Relaxed structures: I-42d CuGaSe2(101) on R-3 Ba2BiSbO6(10-14)

3 cells of CuGaSe2(101) on 2 of Ba2BiSbO6(10-14), with [13-1] along [3-2-1-1]; the film is strained by +1.8% and −2.0% in the plane and −0.1% along its normal. The learned potential PET-MAD placed the film on the substrate, for up to three pairs of terminations. DFT then relaxed up to 6 Å on each side of the interface, with the rest of the substrate held and the rest of the film rigid, and the same atoms of each slab alone.

The strained slab of I-42d CuGaSe2(101) alone (30 Cu, 30 Ga and 60 Se atoms), relaxed in r2SCAN+rVV10:
120
Lattice="6.0659 8.5422 0 -6.0659 8.5422 0 0 0 38.4" pbc="T T F"
Se 0.164 3.967 7.232
Se 0.164 9.662 7.232
Se 0.165 15.357 7.232
Cu -1.106 5.691 7.87
Cu 4.961 8.538 7.87
Cu -1.105 11.386 7.87
Cu 1.437 5.449 8.513
Cu -4.629 8.296 8.513
Cu 1.437 11.144 8.513
Se -2.4 7.285 8.812
Se 3.666 10.132 8.812
Se -2.4 12.979 8.812
Ga -0.472 3.02 9.322
Ga -0.472 8.715 9.321
Ga -0.472 14.41 9.322
Se 1.322 7.208 10.038
Se -4.744 10.055 10.038
Se 1.322 12.902 10.038
Ga -2.854 5.758 10.658
Ga 3.212 8.605 10.658
Ga -2.853 11.453 10.658
Se -1.026 4.33 11.307
Se 5.04 7.178 11.307
Se -1.025 10.024 11.307
Cu 0.794 5.779 11.886
Cu -5.272 8.626 11.886
Cu 0.794 11.474 11.886
Se 2.61 4.34 12.518
Se -3.456 7.188 12.518
Se 2.61 10.035 12.518
Cu -1.636 2.923 13.147
Cu -1.636 8.617 13.147
Cu -1.636 14.312 13.147
Se 0.187 1.48 13.745
Se 0.187 7.175 13.745
Se 0.187 12.87 13.745
Ga 2.023 2.913 14.387
Ga -4.043 5.761 14.387
Ga 2.023 8.608 14.387
Se -2.208 4.318 15.012
Se 3.858 7.165 15.012
Se -2.208 10.012 15.012
Ga -0.377 5.763 15.636
Ga 5.689 8.61 15.636
Ga -0.377 11.457 15.636
Se 1.454 4.324 16.279
Se -4.612 7.171 16.279
Se 1.454 10.019 16.279
Cu 3.268 5.772 16.876
Cu -2.798 8.62 16.876
Cu 3.268 11.467 16.876
Se -0.977 1.493 17.503
Se -0.977 7.188 17.503
Se -0.977 12.883 17.503
Cu 0.843 2.923 18.132
Cu 0.843 8.617 18.132
Cu 0.843 14.312 18.132
Se 2.665 7.175 18.73
Se -3.401 10.022 18.73
Se 2.666 12.87 18.73
Ga -1.564 5.761 19.372
Ga 4.502 8.608 19.372
Ga -1.564 11.455 19.372
Se 0.27 4.318 19.997
Se 0.27 10.012 19.997
Se 0.27 15.707 19.997
Ga 2.102 5.763 20.621
Ga -3.964 8.61 20.621
Ga 2.102 11.457 20.621
Se -2.133 7.171 21.264
Se 3.933 10.019 21.264
Se -2.133 12.866 21.264
Cu -0.319 2.925 21.861
Cu -0.319 8.62 21.861
Cu -0.319 14.315 21.861
Se 1.501 7.188 22.488
Se -4.565 10.035 22.488
Se 1.501 12.883 22.488
Cu -2.745 5.77 23.117
Cu 3.321 8.617 23.117
Cu -2.745 11.465 23.117
Se -0.922 4.327 23.715
Se -0.922 10.022 23.715
Se -0.922 15.717 23.715
Ga 0.914 5.761 24.357
Ga -5.151 8.608 24.357
Ga 0.914 11.455 24.357
Se 2.749 4.318 24.982
Se -3.317 7.165 24.982
Se 2.749 10.012 24.982
Ga -1.486 2.915 25.606
Ga -1.486 8.61 25.606
Ga -1.486 14.305 25.606
Se 0.348 1.482 26.242
Se 0.348 7.177 26.242
Se 0.348 12.871 26.242
Cu -3.884 5.753 26.876
Cu 2.182 8.6 26.876
Cu -3.884 11.448 26.876
Se -2.041 4.331 27.472
Se 4.025 7.179 27.472
Se -2.041 10.026 27.472
Cu -0.311 5.884 28.164
Cu 5.755 8.731 28.164
Cu -0.311 11.579 28.164
Se 1.577 4.432 28.63
Se -4.489 7.279 28.63
Se 1.577 10.127 28.63
Ga 3.512 5.758 29.392
Ga -2.554 8.605 29.392
Ga 3.512 11.453 29.392
Ga 1.215 2.532 29.989
Ga 1.215 8.227 29.989
Ga 1.215 13.921 29.989
Se -0.844 1.412 30.155
Se -0.844 7.106 30.155
Se -0.844 12.801 30.155
Se 2.924 7.214 31.173
Se -3.142 10.061 31.173
Se 2.924 12.909 31.173
